Relaxed point defects in Na2Ti4O9 (C2/m)

Each is one defect in a periodic cell, named by the atoms that it adds and removes. Nearby atoms may have rearranged, and its site needn't be the most stable one. Unless it was free, the lattice is the bulk crystal's, which may come from another functional.

One interstitial He atom (HeNa10O45Ti20), relaxed in PBEsol with the lattice free:
76
Lattice="-7.4657 -5.6289 -0.002 2.0624 -7.5045 -6.2073 -9.5291 -16.8859 6.2051" pbc="T T T"
Ti -3.769 -13.143 -5.279
O -3.458 -11.257 -5.158
Na -6.324 -15.007 -4.682
Ti -1.618 -7.507 -4.054
O -2.165 -13.137 -3.988
Ti -1.642 -11.257 -4.049
O -2.176 -9.379 -3.979
O -4.793 -13.286 -3.664
O -4.8 -9.229 -3.66
He -5.775 -11.264 -3.024
O -7.988 -20.632 -2.578
O -8.004 -16.886 -2.58
O -0.542 -7.531 -2.563
O -3.16 -15.018 -2.253
O -3.198 -11.261 -2.272
Ti -3.733 -16.883 -2.172
Ti -3.734 -13.147 -2.17
Ti -3.738 -9.375 -2.168
O -3.18 -7.497 -2.225
Na -6.502 -14.993 -1.559
Na -6.491 -7.526 -1.558
Na -6.498 -18.76 -1.527
Na -6.69 -11.252 -1.323
O -9.402 -22.516 -1.026
Ti -9.058 -20.629 -0.961
O -9.417 -18.76 -1.042
O -9.429 -15.019 -1.031
O -1.919 -5.626 -1.024
O -12.41 -26.273 -0.883
Ti -9.061 -16.886 -0.949
O -4.94 -16.862 -0.888
Ti -9.076 -13.143 -0.941
O -4.94 -13.143 -0.885
O -4.955 -9.401 -0.895
O -4.932 -5.616 -0.883
Ti -1.613 -3.741 -0.93
O -7.45 -20.643 -0.008
O -7.449 -16.892 -0.011
O -7.448 -13.146 -0.003
O -7.458 -9.364 0.007
Ti -13.299 -26.255 0.935
O -9.947 -24.394 0.864
O -9.963 -20.625 0.859
O -9.96 -16.894 0.855
Ti -5.819 -16.889 0.921
O -9.943 -13.143 0.867
Ti -5.83 -13.144 0.927
Ti -5.825 -9.371 0.927
O -2.508 -3.748 0.86
O -12.912 -24.377 0.98
O -5.48 -15.011 1.023
O -5.49 -11.258 1.009
O -5.44 -7.516 0.979
Na -8.527 -22.51 1.314
Na -8.386 -18.756 1.526
Na -8.372 -15.017 1.527
Na -8.403 -11.258 1.552
Ti -11.164 -16.889 2.138
Ti -11.15 -13.136 2.149
O -11.697 -22.513 2.233
Ti -11.154 -20.632 2.161
O -11.717 -18.759 2.233
O -11.705 -15.014 2.23
O -14.35 -22.521 2.552
O -6.9 -13.135 2.559
O -6.887 -9.369 2.558
O -10.073 -20.611 3.643
O -10.066 -16.896 3.62
Ti -13.262 -22.511 4.033
O -12.715 -20.637 3.961
Ti -13.275 -18.761 4.034
O -12.72 -16.883 3.957
Na -8.56 -15.004 4.677
O -11.489 -18.756 5.179
Ti -11.119 -16.895 5.239
O -16.973 -22.509 6.186
